Relaxed point defects in SrGa4Se7 (Pmn21)

Each is one defect in a periodic cell, named by the atoms that it adds and removes. Nearby atoms may have rearranged, and its site needn't be the most stable one. Unless it was free, the lattice is the bulk crystal's, which may come from another functional.

One Se vacancy (Ga32Se55Sr8, charge +2), relaxed in r2SCAN+rVV10:
95
Lattice="0 -12.9936 0 0 -6.4968 12.4793 -15.4162 0 0" pbc="T T T"
Ga -12.922 -8.935 1.418
Ga -2.495 -8.931 1.417
Ga -3.864 -11.977 1.75
Ga -11.554 -5.278 1.71
Ga -3.865 -5.273 1.714
Ga -13.591 -2.292 1.699
Ga -1.827 -2.287 1.7
Ga -11.549 -11.981 1.75
Se -13.666 -10.949 2.306
Se -1.749 -10.943 2.308
Se -13.758 -4.62 2.28
Se -1.662 -4.613 2.281
Se -9.467 -11.089 2.415
Se -5.945 -11.083 2.417
Se -11.244 -7.62 2.448
Se -4.175 -7.617 2.445
Se -9.444 -4.458 2.416
Se -5.974 -4.449 2.416
Se -11.483 -1.307 2.448
Se 0.001 -13.945 2.486
Se -3.935 -1.303 2.45
Sr -7.701 -13.804 2.934
Sr -7.707 -7.206 2.915
Ga -9.58 -10.819 4.803
Ga -5.836 -10.812 4.805
Ga -9.575 -4.284 4.811
Ga -5.843 -4.281 4.812
Ga -11.572 -14.176 4.922
Ga -3.846 -14.17 4.924
Ga -11.529 -7.658 4.935
Ga -3.888 -7.65 4.932
Se -13.714 -8.42 5.44
Se -1.704 -8.412 5.443
Se -9.444 -15.011 5.529
Se -5.972 -15.007 5.532
Se -11.717 -11.805 5.527
Se -3.699 -11.799 5.527
Se -9.425 -8.549 5.521
Se -5.991 -8.541 5.521
Se -11.696 -5.293 5.529
Se -3.721 -5.287 5.531
Se -13.704 -15.004 5.567
Se -1.713 -14.997 5.567
Se -7.706 -12.062 5.631
Se -7.708 -5.543 5.634
Sr -15.413 -12.282 6.079
Sr -15.413 -5.585 6.133
Ga -13.568 -8.662 7.841
Ga -1.845 -8.661 7.844
Ga -13.549 -15.201 7.952
Ga -1.864 -15.199 7.952
Ga -11.557 -11.84 7.982
Ga -3.855 -11.839 7.982
Ga -11.575 -5.351 7.993
Ga -3.837 -5.348 7.994
Se -11.432 -14.196 8.644
Se -3.98 -14.194 8.647
Se -9.43 -11.029 8.616
Se -5.984 -11.029 8.616
Se -13.691 -10.945 8.566
Se -1.722 -10.946 8.565
Se -11.449 -7.722 8.613
Se -3.966 -7.72 8.613
Se -13.668 -17.462 8.687
Se -1.743 -17.462 8.685
Se -15.414 -7.437 8.738
Se -9.458 -4.528 8.655
Se -5.955 -4.527 8.656
Se -15.415 -13.953 8.826
Sr -7.705 -13.77 9.137
Sr -7.704 -7.235 9.128
Ga -9.582 -17.302 11.037
Ga -5.829 -17.298 11.037
Ga -9.532 -10.779 10.998
Ga -5.883 -10.777 10.998
Ga -11.534 -14.073 11.076
Ga -3.882 -14.068 11.078
Ga -11.547 -7.71 11.069
Ga -3.869 -7.706 11.068
Sr -15.411 -11.524 11.621
Se -11.655 -11.736 11.734
Se -3.761 -11.732 11.738
Se -9.422 -8.509 11.708
Se -5.993 -8.505 11.708
Se -11.693 -18.358 11.777
Se -3.717 -18.354 11.776
Se -9.481 -15.03 11.762
Se -5.935 -15.025 11.762
Se -13.716 -14.797 11.822
Se -1.698 -14.786 11.825
Se -13.685 -8.515 11.775
Se -1.732 -8.513 11.775
Se -7.704 -18.522 11.883
Se -7.707 -12.056 11.864
Sr -0.001 -18.784 12.124

One Se vacancy (Ga32Se55Sr8, charge -2), loosely relaxed in r2SCAN+rVV10:
95
Lattice="0 -12.9936 0 0 -6.4968 12.4793 -15.4162 0 0" pbc="T T T"
Ga -1.831 -8.703 1.635
Ga -1.798 -2.208 1.614
Ga -11.501 -11.889 1.698
Ga -3.826 -11.886 1.693
Ga -3.874 -5.389 1.698
Ga -13.399 -2.134 1.693
Ga -13.532 -8.737 1.753
Ga -11.59 -5.271 1.806
Se -1.701 -10.996 2.296
Se -9.407 -10.922 2.251
Se -1.743 -4.511 2.28
Se -5.961 -11.124 2.361
Se -3.95 -7.753 2.355
Se -11.43 -7.637 2.434
Se -6.025 -4.67 2.377
Se -13.696 -4.404 2.42
Se -3.912 -1.251 2.355
Se -11.369 -14.128 2.472
Se -15.366 -13.972 2.492
Se -13.578 -10.986 2.494
Se -15.401 -7.444 2.524
Se -9.477 -4.422 2.473
Sr -7.991 -13.75 2.985
Sr -7.964 -7.329 2.971
Ga -9.843 -11.129 4.629
Ga -5.861 -10.831 4.741
Ga -3.805 -14.209 4.818
Ga -3.887 -7.684 4.816
Ga -5.903 -4.35 4.752
Ga -11.527 -7.689 4.899
Ga -9.659 -4.11 4.868
Se -5.946 -15.049 5.395
Se -6.011 -8.531 5.411
Se -1.641 -14.973 5.49
Se -13.289 -14.308 5.507
Ga -11.17 -13.055 5.511
Se -3.716 -11.835 5.489
Se -9.562 -8.819 5.493
Se -13.672 -8.508 5.5
Se -1.76 -8.508 5.503
Se -11.701 -5.319 5.528
Se -3.762 -5.333 5.473
Se -7.714 -12.016 5.595
Se -7.829 -5.527 5.61
Se -9.408 -14.875 5.674
Sr -15.414 -5.815 5.954
Sr -0.061 -12.147 6.074
Ga -11.435 -11.993 7.734
Ga -13.448 -15.005 7.792
Ga -1.806 -15.228 7.875
Ga -13.505 -8.781 7.882
Ga -1.837 -8.71 7.9
Ga -3.862 -5.386 7.935
Ga -3.835 -11.891 7.955
Ga -11.613 -5.292 7.984
Se -13.738 -17.329 8.395
Se -13.574 -11.051 8.51
Se -1.74 -4.532 8.544
Se -3.932 -14.257 8.593
Se -5.984 -11.127 8.601
Se -1.739 -10.981 8.617
Se -11.45 -7.651 8.643
Se -3.962 -7.742 8.6
Se -6.006 -4.629 8.579
Se -15.402 -13.952 8.746
Se -9.447 -10.923 8.693
Se -15.356 -7.477 8.698
Se -9.463 -4.536 8.656
Se -11.38 -14.272 8.87
Sr -7.961 -13.725 9.044
Sr -7.859 -7.351 9.126
Ga -9.594 -17.288 11.039
Ga -5.875 -17.325 10.957
Ga -9.611 -10.792 11.041
Ga -5.893 -10.846 10.986
Ga -3.873 -14.179 11.053
Ga -3.869 -7.677 11.063
Ga -11.556 -7.648 11.111
Ga -11.563 -14.202 11.238
Se -6.006 -15.036 11.615
Se -11.747 -18.283 11.711
Se -3.757 -18.309 11.707
Se -1.72 -14.929 11.733
Se -3.772 -11.821 11.72
Se -5.989 -8.555 11.661
Se -1.708 -8.425 11.711
Se -7.727 -18.582 11.805
Se -9.415 -15.04 11.818
Se -11.722 -11.821 11.834
Se -13.662 -8.502 11.769
Se -9.462 -8.525 11.775
Se -13.696 -15.041 11.855
Se -7.755 -12.068 11.873
Sr -15.278 -18.731 12.335
Sr -15.303 -12.235 12.273

One Se vacancy (Ga32Se55Sr8, charge +1, atomic moments summing to 0.6 μB), loosely relaxed in r2SCAN+rVV10:
95
Lattice="0 -12.9936 0 0 -6.4968 12.4793 -15.4162 0 0" pbc="T T T"
Ga -2.963 -9.221 1.191
Ga -12.904 -8.939 1.443
Ga -11.536 -5.299 1.701
Ga -3.879 -5.268 1.746
Ga -13.599 -2.302 1.681
Ga -1.832 -2.283 1.706
Ga -11.534 -11.999 1.752
Ga -3.792 -11.956 1.814
Se -13.638 -10.955 2.333
Se -13.74 -4.636 2.261
Se -1.666 -4.605 2.288
Se -9.437 -11.132 2.41
Se -5.933 -11.123 2.432
Se -1.709 -10.935 2.378
Se -11.193 -7.65 2.424
Se -9.424 -4.478 2.406
Se -5.974 -4.355 2.431
Se -11.476 -1.335 2.43
Se -15.409 -13.971 2.515
Se -4.274 -7.561 2.478
Se -3.945 -1.323 2.456
Sr -7.575 -7.195 2.911
Sr -7.655 -13.846 2.957
Ga -9.565 -10.837 4.793
Ga -5.829 -10.823 4.808
Ga -9.557 -4.304 4.804
Ga -5.841 -4.261 4.831
Ga -11.555 -14.187 4.898
Ga -3.838 -14.183 4.914
Ga -11.508 -7.659 4.91
Ga -3.9 -7.635 4.898
Se -13.703 -8.386 5.408
Se -1.711 -8.387 5.424
Se -9.436 -15.031 5.528
Se -11.703 -11.819 5.517
Se -3.683 -11.813 5.528
Se -9.417 -8.569 5.515
Se -11.672 -5.295 5.526
Se -3.732 -5.278 5.549
Se -13.69 -15.006 5.551
Se -5.961 -14.997 5.579
Se -1.71 -15.023 5.573
Se -7.7 -12.075 5.646
Se -5.967 -8.574 5.576
Se -7.689 -5.558 5.639
Sr -0.029 -12.271 6.017
Sr -0.036 -5.531 6.114
Ga -13.585 -8.656 7.81
Ga -1.843 -8.649 7.813
Ga -13.549 -15.191 7.937
Ga -1.858 -15.191 7.964
Ga -11.574 -11.826 7.971
Ga -3.837 -11.823 7.975
Ga -11.573 -5.346 7.99
Ga -3.836 -5.34 8.004
Se -13.708 -10.936 8.537
Se -11.444 -14.18 8.644
Se -3.963 -14.169 8.639
Se -9.436 -11.031 8.609
Se -5.973 -11.026 8.613
Se -1.711 -10.93 8.562
Se -11.472 -7.717 8.599
Se -3.953 -7.71 8.614
Se -9.448 -4.54 8.649
Se -13.669 -17.45 8.671
Se -1.744 -17.449 8.71
Se -0.004 -7.42 8.707
Se -5.952 -4.528 8.669
Se -15.405 -13.93 8.793
Sr -7.676 -13.761 9.11
Sr -7.688 -7.234 9.146
Ga -9.574 -17.304 11.035
Ga -9.534 -10.776 10.99
Ga -5.876 -10.765 10.994
Ga -5.801 -17.286 11.055
Ga -11.542 -14.07 11.075
Ga -3.813 -14.051 11.072
Ga -11.584 -7.707 11.06
Ga -3.856 -7.69 11.078
Se -9.466 -15.022 11.724
Se -5.901 -14.999 11.726
Se -11.655 -11.727 11.734
Sr -0.159 -11.656 11.693
Se -9.444 -8.5 11.688
Se -5.994 -8.493 11.698
Se -11.681 -18.357 11.778
Se -3.7 -18.352 11.819
Se -3.771 -11.702 11.763
Se -13.72 -8.497 11.765
Se -1.723 -8.519 11.78
Se -7.69 -18.508 11.891
Se -13.715 -14.78 11.857
Se -1.677 -14.679 11.904
Se -7.701 -12.047 11.854
Sr -0.079 -18.733 12.265

One Se vacancy (Ga32Se55Sr8, charge -1, atomic moments summing to 0.6 μB), relaxed in r2SCAN+rVV10:
95
Lattice="0 -12.9936 0 0 -6.4968 12.4793 -15.4162 0 0" pbc="T T T"
Ga -1.84 -8.701 1.648
Ga -1.818 -2.211 1.634
Ga -3.826 -11.878 1.735
Ga -11.509 -11.833 1.701
Ga -13.519 -8.704 1.696
Ga -3.87 -5.389 1.722
Ga -11.578 -5.278 1.755
Ga -13.43 -2.121 1.773
Se -1.705 -10.986 2.336
Se -1.746 -4.503 2.319
Se -5.964 -11.097 2.379
Se -9.416 -10.941 2.357
Se -3.957 -7.749 2.381
Se -11.409 -7.64 2.404
Se -6.025 -4.666 2.383
Se -13.676 -4.412 2.417
Se -9.461 -4.444 2.427
Se -3.931 -1.247 2.382
Se -15.398 -13.95 2.528
Se -13.593 -10.953 2.458
Se -15.395 -7.438 2.495
Se -11.365 -14.069 2.559
Sr -7.848 -13.767 2.949
Sr -7.93 -7.352 2.963
Ga -3.818 -14.229 4.846
Ga -9.796 -11.124 4.752
Ga -5.856 -10.829 4.76
Ga -3.89 -7.694 4.842
Ga -5.898 -4.372 4.76
Ga -9.642 -4.168 4.818
Ga -11.544 -7.669 4.866
Ga -11.213 -13.3 5.203
Se -5.951 -15.076 5.428
Se -6.017 -8.542 5.44
Se -1.669 -15.02 5.521
Se -13.373 -14.391 5.522
Se -3.724 -11.855 5.515
Se -9.597 -8.81 5.541
Se -1.76 -8.515 5.518
Se -13.705 -8.43 5.455
Se -11.692 -5.307 5.517
Se -3.763 -5.344 5.503
Se -9.392 -14.929 5.606
Se -7.694 -12.063 5.622
Se -7.822 -5.559 5.61
Sr -0.154 -12.174 5.994
Sr -0.05 -5.778 5.981
Ga -11.426 -11.982 7.64
Ga -13.484 -15.046 7.822
Ga -13.509 -8.747 7.819
Ga -1.822 -15.232 7.913
Ga -1.844 -8.707 7.915
Ga -3.821 -11.882 7.983
Ga -3.861 -5.38 7.967
Ga -11.599 -5.308 7.973
Se -13.562 -11.061 8.319
Se -13.726 -17.361 8.427
Se -3.949 -14.245 8.619
Se -5.961 -11.088 8.609
Se -9.426 -10.999 8.613
Se -1.72 -10.979 8.624
Se -11.456 -7.667 8.644
Se -3.966 -7.733 8.634
Se -5.996 -4.59 8.613
Se -9.46 -4.529 8.65
Se -1.74 -4.531 8.59
Se -15.412 -13.936 8.743
Se -15.353 -7.497 8.721
Se -11.376 -14.236 8.755
Sr -7.835 -13.749 9.068
Sr -7.796 -7.293 9.134
Ga -9.591 -17.281 11.031
Ga -5.867 -17.31 10.997
Ga -9.621 -10.792 10.976
Ga -5.878 -10.823 10.992
Ga -3.873 -14.171 11.078
Ga -3.864 -7.664 11.096
Ga -11.558 -7.64 11.107
Ga -11.553 -14.151 11.165
Se -11.725 -18.275 11.729
Se -6.002 -15.025 11.663
Se -1.729 -14.95 11.744
Se -3.763 -11.813 11.742
Se -9.456 -8.528 11.725
Se -5.984 -8.54 11.691
Se -1.708 -8.433 11.732
Se -7.731 -18.557 11.843
Se -3.751 -18.298 11.75
Se -13.679 -15.004 11.794
Se -9.433 -15.027 11.786
Se -7.759 -12.045 11.837
Se -11.733 -11.785 11.771
Se -13.649 -8.462 11.843
Sr -15.33 -18.723 12.335
Sr -15.373 -12.236 12.273

One Sr vacancy (Ga32Se56Sr7, charge -2), relaxed in r2SCAN+rVV10:
95
Lattice="0 -12.9936 0 0 -6.4968 12.4793 -15.4162 0 0" pbc="T T T"
Ga -13.601 -2.153 1.623
Ga -1.814 -2.151 1.622
Ga -11.616 -11.818 1.745
Ga -3.802 -11.819 1.743
Ga -13.564 -8.722 1.663
Ga -1.85 -8.724 1.661
Ga -11.592 -5.319 1.745
Ga -3.824 -5.319 1.743
Se -11.448 -14.185 2.374
Se -3.968 -14.186 2.373
Se -9.448 -11.034 2.383
Se -5.971 -11.037 2.382
Se -11.428 -7.674 2.38
Se -3.985 -7.675 2.379
Se -9.443 -4.513 2.381
Se -5.974 -4.515 2.379
Se -13.678 -4.442 2.405
Se -1.736 -4.444 2.398
Se 0 -13.913 2.51
Se -13.628 -10.912 2.523
Se -1.785 -10.919 2.513
Se 0 -7.431 2.487
Sr -7.71 -13.736 2.855
Sr -7.706 -7.248 2.882
Ga -11.55 -14.147 4.819
Ga -3.868 -14.144 4.819
Ga -9.573 -10.79 4.758
Ga -5.845 -10.79 4.757
Ga -11.541 -7.642 4.827
Ga -3.876 -7.641 4.826
Ga -9.57 -4.287 4.763
Ga -5.844 -4.287 4.761
Se -13.665 -14.964 5.498
Se -9.433 -15.007 5.457
Se -5.985 -15.006 5.454
Se -1.752 -14.961 5.498
Se -11.662 -11.805 5.533
Se -3.755 -11.803 5.53
Se -9.434 -8.517 5.47
Se -5.984 -8.516 5.467
Se -13.668 -8.435 5.499
Se -1.75 -8.435 5.499
Se -11.661 -5.297 5.522
Se -3.752 -5.297 5.523
Se -7.709 -12.035 5.606
Se -7.707 -5.533 5.61
Sr 0.001 -12.257 5.891
Sr -0.002 -5.742 6.035
Ga -13.54 -15.213 7.879
Ga -1.877 -15.211 7.88
Ga -13.562 -8.696 7.88
Ga -1.856 -8.696 7.88
Ga -11.563 -11.855 7.988
Ga -3.854 -11.858 7.986
Ga -11.582 -5.357 7.989
Ga -3.835 -5.358 7.99
Se -13.694 -10.99 8.54
Se -1.724 -10.992 8.538
Se -11.431 -14.205 8.648
Se -3.989 -14.207 8.648
Se -9.436 -11.034 8.643
Se -5.981 -11.036 8.642
Se -11.45 -7.71 8.649
Se -3.968 -7.711 8.648
Se -13.688 -4.48 8.59
Se -1.731 -4.479 8.59
Se 0.001 -13.953 8.686
Se -0.001 -7.475 8.741
Se -9.454 -4.547 8.658
Se -5.965 -4.549 8.657
Sr -7.709 -13.764 9.174
Sr -7.709 -7.245 9.162
Ga -9.574 -10.776 11.03
Ga -5.846 -10.776 11.029
Ga -9.613 -17.339 11.054
Ga -5.807 -17.336 11.054
Ga -11.545 -14.155 11.122
Ga -3.871 -14.152 11.121
Ga -11.61 -7.674 11.127
Ga -3.808 -7.672 11.126
Se -9.43 -15.046 11.719
Se -5.987 -15.042 11.717
Se -13.651 -8.652 11.728
Se -1.763 -8.641 11.727
Se -9.436 -8.497 11.695
Se -5.982 -8.495 11.692
Se -11.734 -18.293 11.762
Se -3.686 -18.291 11.761
Se -13.675 -14.931 11.761
Se -1.741 -14.924 11.759
Se -11.664 -11.802 11.759
Se -3.754 -11.798 11.757
Se -7.709 -18.548 11.877
Se -7.709 -12.04 11.861
Sr -15.411 -12.165 12.306

One Sr vacancy (Ga32Se56Sr7, charge -1, atomic moments summing to 0.7 μB), loosely relaxed in r2SCAN+rVV10:
95
Lattice="0 -12.9936 0 0 -6.4968 12.4793 -15.4162 0 0" pbc="T T T"
Ga -13.572 -8.733 1.632
Ga -1.843 -8.733 1.637
Ga -13.555 -2.153 1.589
Ga -1.874 -2.161 1.604
Ga -11.595 -11.818 1.73
Ga -3.822 -11.819 1.732
Ga -11.6 -5.313 1.734
Ga -3.821 -5.319 1.738
Se -11.444 -14.182 2.373
Se -3.984 -14.181 2.382
Se -9.445 -11.026 2.384
Se -5.971 -11.022 2.385
Se -11.464 -7.673 2.382
Se -3.954 -7.678 2.388
Se -9.454 -4.519 2.379
Se -5.965 -4.522 2.383
Se -13.71 -4.432 2.382
Se -1.715 -4.438 2.388
Se -13.632 -10.946 2.52
Se -1.79 -10.945 2.535
Se 0.001 -7.447 2.485
Se -0.004 -13.925 2.567
Sr -7.703 -13.728 2.858
Sr -7.711 -7.247 2.875
Ga -11.545 -14.136 4.826
Ga -3.877 -14.135 4.835
Ga -9.573 -10.787 4.763
Ga -5.844 -10.784 4.765
Ga -11.546 -7.643 4.836
Ga -3.868 -7.644 4.842
Ga -9.576 -4.288 4.762
Ga -5.841 -4.29 4.766
Se -9.434 -15.007 5.453
Se -5.986 -15.008 5.462
Se -13.673 -14.949 5.481
Se -1.746 -14.945 5.484
Se -11.668 -11.797 5.531
Se -3.75 -11.796 5.537
Se -13.672 -8.453 5.502
Se -9.434 -8.513 5.463
Se -5.982 -8.509 5.468
Se -1.742 -8.453 5.509
Se -11.672 -5.296 5.517
Se -3.743 -5.297 5.52
Se -7.707 -12.032 5.608
Se -7.71 -5.531 5.604
Sr -0.002 -12.209 5.998
Sr 0.001 -5.75 6.041
Ga -13.548 -15.212 7.878
Ga -1.869 -15.214 7.88
Ga -13.555 -8.702 7.883
Ga -1.858 -8.705 7.893
Ga -11.56 -11.862 7.988
Ga -3.857 -11.862 7.993
Ga -11.577 -5.357 7.984
Ga -3.835 -5.36 7.986
Se -11.436 -14.216 8.638
Se -3.981 -14.217 8.643
Se -13.683 -10.99 8.564
Se -9.437 -11.041 8.644
Se -5.981 -11.042 8.648
Se -1.734 -10.993 8.573
Se -11.445 -7.714 8.641
Se -3.968 -7.716 8.648
Se -13.691 -4.484 8.569
Se -1.723 -4.486 8.572
Se 0 -13.958 8.701
Se -5.962 -4.551 8.659
Se -9.451 -4.547 8.656
Se -15.414 -7.492 8.759
Sr -7.709 -13.771 9.177
Sr -7.707 -7.251 9.164
Ga -9.578 -10.782 11.029
Ga -5.84 -10.781 11.033
Ga -9.607 -17.337 11.052
Ga -5.811 -17.332 11.055
Ga -11.548 -14.158 11.114
Ga -3.868 -14.153 11.117
Ga -11.6 -7.657 11.113
Ga -3.813 -7.655 11.12
Se -9.436 -15.044 11.719
Se -5.982 -15.038 11.719
Se -13.681 -14.949 11.74
Se -1.736 -14.948 11.745
Se -13.669 -8.605 11.712
Se -1.733 -8.575 11.729
Se -9.443 -8.502 11.699
Se -5.971 -8.499 11.703
Se -11.737 -18.283 11.759
Se -3.68 -18.279 11.762
Se -11.679 -11.802 11.752
Se -3.735 -11.797 11.756
Se -7.708 -18.55 11.879
Se -7.709 -12.038 11.865
Sr 0.001 -12.179 12.25

One Ga vacancy (Ga31Se56Sr8, charge -3), relaxed in r2SCAN+rVV10:
95
Lattice="0 -12.9936 0 0 -6.4968 12.4793 -15.4162 0 0" pbc="T T T"
Ga -1.828 -8.674 1.647
Ga -1.856 -2.213 1.621
Ga -3.858 -11.84 1.703
Ga -13.416 -8.663 1.699
Ga -3.894 -5.38 1.732
Ga -13.51 -2.202 1.686
Ga -11.542 -11.802 1.813
Ga -11.584 -5.461 1.817
Se -3.969 -14.204 2.343
Se -13.686 -10.962 2.342
Se -1.721 -10.983 2.276
Se -1.757 -4.497 2.296
Se -15.406 -13.949 2.448
Se -5.996 -11.079 2.391
Se -3.954 -7.743 2.357
Se -6.058 -4.649 2.367
Se -13.695 -4.466 2.364
Se -11.409 -14.161 2.459
Se -9.449 -10.955 2.53
Se -15.362 -7.458 2.493
Se -9.528 -4.452 2.463
Se -11.474 -7.673 2.62
Sr -7.834 -13.736 2.947
Sr -8.232 -7.358 3.137
Ga -5.926 -4.327 4.74
Ga -3.867 -14.109 4.814
Ga -5.904 -10.786 4.798
Ga -3.903 -7.656 4.845
Ga -11.534 -14.127 4.937
Ga -9.765 -4.328 4.859
Ga -9.536 -10.627 4.971
Se -5.982 -15.013 5.403
Se -1.695 -14.775 5.447
Se -6.056 -8.479 5.405
Se -3.795 -5.267 5.434
Se -9.446 -15.045 5.537
Se -13.684 -14.908 5.531
Se -3.761 -11.738 5.468
Se -1.747 -8.421 5.463
Se -7.725 -12.096 5.632
Se -11.667 -11.794 5.605
Se -13.81 -8.932 5.616
Se -11.74 -5.445 5.568
Se -9.468 -8.474 5.721
Se -7.797 -5.503 5.656
Sr -14.947 -6.064 5.873
Sr -15.094 -11.884 6.112
Ga -1.807 -15.16 7.804
Ga -1.797 -8.63 7.848
Ga -13.544 -15.192 7.907
Ga -3.796 -11.825 7.923
Ga -13.572 -8.805 7.906
Ga -11.588 -5.305 7.917
Ga -3.826 -5.307 7.883
Ga -11.56 -11.871 8.051
Se -1.693 -4.462 8.448
Se -3.925 -14.183 8.587
Se -5.944 -11.062 8.594
Se -1.698 -10.921 8.557
Se -3.927 -7.669 8.565
Se -5.98 -4.578 8.571
Se -9.47 -17.482 8.651
Se -13.678 -17.44 8.665
Se -11.401 -14.227 8.671
Se -15.394 -13.912 8.724
Se -9.428 -11.04 8.679
Se -11.466 -7.673 8.663
Se -15.364 -7.43 8.779
Sr -7.947 -7.338 8.752
Se -13.583 -10.992 8.903
Sr -7.733 -13.752 9.103
Ga -5.865 -17.318 10.947
Ga -9.566 -17.285 11.029
Ga -3.837 -14.146 11.049
Ga -5.842 -10.788 10.974
Ga -3.867 -7.64 11.023
Ga -11.527 -14.156 11.135
Ga -9.571 -10.795 11.055
Ga -11.535 -7.64 11.082
Se -5.96 -15.029 11.625
Se -6 -8.495 11.585
Se -3.747 -18.284 11.709
Se -9.405 -15.018 11.746
Se -1.699 -14.923 11.73
Se -3.748 -11.796 11.737
Se -9.422 -8.515 11.717
Se -1.74 -8.44 11.716
Se -7.713 -18.574 11.801
Se -11.652 -18.294 11.82
Se -13.647 -14.982 11.779
Se -7.69 -12.04 11.845
Se -11.653 -11.82 11.824
Se -13.643 -8.466 11.789
Sr -15.338 -18.734 12.206
Sr -15.319 -12.238 12.251

One Ga vacancy (Ga31Se56Sr8, charge -2, atomic moments summing to 0.6 μB), relaxed in r2SCAN+rVV10:
95
Lattice="0 -12.9936 0 0 -6.4968 12.4793 -15.4162 0 0" pbc="T T T"
Ga -1.861 -2.207 1.63
Ga -3.858 -11.84 1.706
Ga -13.412 -8.655 1.701
Ga -1.833 -8.669 1.665
Ga -3.877 -5.364 1.72
Ga -13.52 -2.214 1.703
Ga -11.582 -11.817 1.777
Ga -11.573 -5.455 1.822
Se -3.974 -14.2 2.349
Se -13.696 -10.951 2.349
Se -1.734 -10.973 2.303
Se -1.747 -4.491 2.304
Se -6.007 -11.089 2.374
Se -9.465 -10.997 2.45
Se -3.976 -7.722 2.368
Se -6.02 -4.564 2.357
Se -13.678 -4.475 2.408
Se -11.42 -14.161 2.454
Se -15.408 -13.948 2.462
Se -15.36 -7.456 2.508
Se -9.532 -4.405 2.458
Se -11.419 -7.69 2.566
Sr -7.844 -13.775 2.935
Sr -8.054 -7.197 2.89
Ga -5.898 -4.275 4.738
Ga -3.865 -14.095 4.812
Ga -5.915 -10.804 4.766
Ga -3.948 -7.626 4.849
Ga -11.531 -14.115 4.924
Ga -9.596 -10.686 4.852
Ga -9.743 -4.355 4.859
Se -5.984 -14.975 5.42
Se -6.12 -8.504 5.401
Se -3.786 -5.254 5.448
Se -13.67 -14.905 5.527
Se -1.697 -14.772 5.454
Se -3.779 -11.73 5.474
Se -9.349 -8.445 5.522
Se -1.802 -8.442 5.475
Se -9.473 -15.074 5.569
Se -7.769 -12.061 5.618
Se -11.684 -11.769 5.6
Se -13.881 -8.928 5.626
Se -11.572 -5.742 5.556
Se -7.745 -5.496 5.616
Sr -15.004 -6.052 5.877
Sr -15.161 -11.92 6.113
Ga -1.814 -15.166 7.808
Ga -13.524 -15.186 7.903
Ga -3.817 -11.834 7.93
Ga -13.62 -8.815 7.929
Ga -1.833 -8.643 7.866
Ga -11.549 -5.379 7.908
Ga -3.827 -5.311 7.903
Ga -11.561 -11.849 8.062
Se -1.689 -4.469 8.447
Se -3.934 -14.191 8.595
Se -5.961 -11.06 8.606
Se -1.719 -10.932 8.569
Se -3.967 -7.673 8.58
Se -13.646 -4.473 8.569
Se -5.968 -4.54 8.589
Se -11.397 -14.206 8.686
Se -15.392 -13.936 8.728
Se -9.428 -11.012 8.673
Se -11.485 -7.737 8.668
Se -9.455 -4.524 8.656
Se -15.402 -7.433 8.788
Se -13.613 -11.017 8.888
Sr -7.804 -7.254 9.029
Sr -7.743 -13.756 9.125
Ga -9.581 -17.291 11.031
Ga -5.844 -17.288 10.969
Ga -5.842 -10.795 10.987
Ga -3.864 -7.632 11.04
Ga -3.828 -14.138 11.054
Ga -9.575 -10.783 11.057
Ga -11.548 -7.663 11.093
Ga -11.53 -14.145 11.155
Se -5.989 -8.505 11.627
Se -3.733 -18.274 11.715
Se -9.406 -15.024 11.741
Se -5.953 -15.005 11.653
Se -1.698 -14.919 11.75
Se -3.738 -11.786 11.731
Se -9.426 -8.506 11.739
Se -1.74 -8.438 11.725
Se -7.701 -18.542 11.825
Se -11.681 -18.303 11.788
Se -13.65 -14.979 11.78
Se -11.658 -11.804 11.828
Se -13.655 -8.486 11.802
Se -7.702 -12.038 11.86
Sr -15.355 -18.737 12.235
Sr -15.308 -12.23 12.272
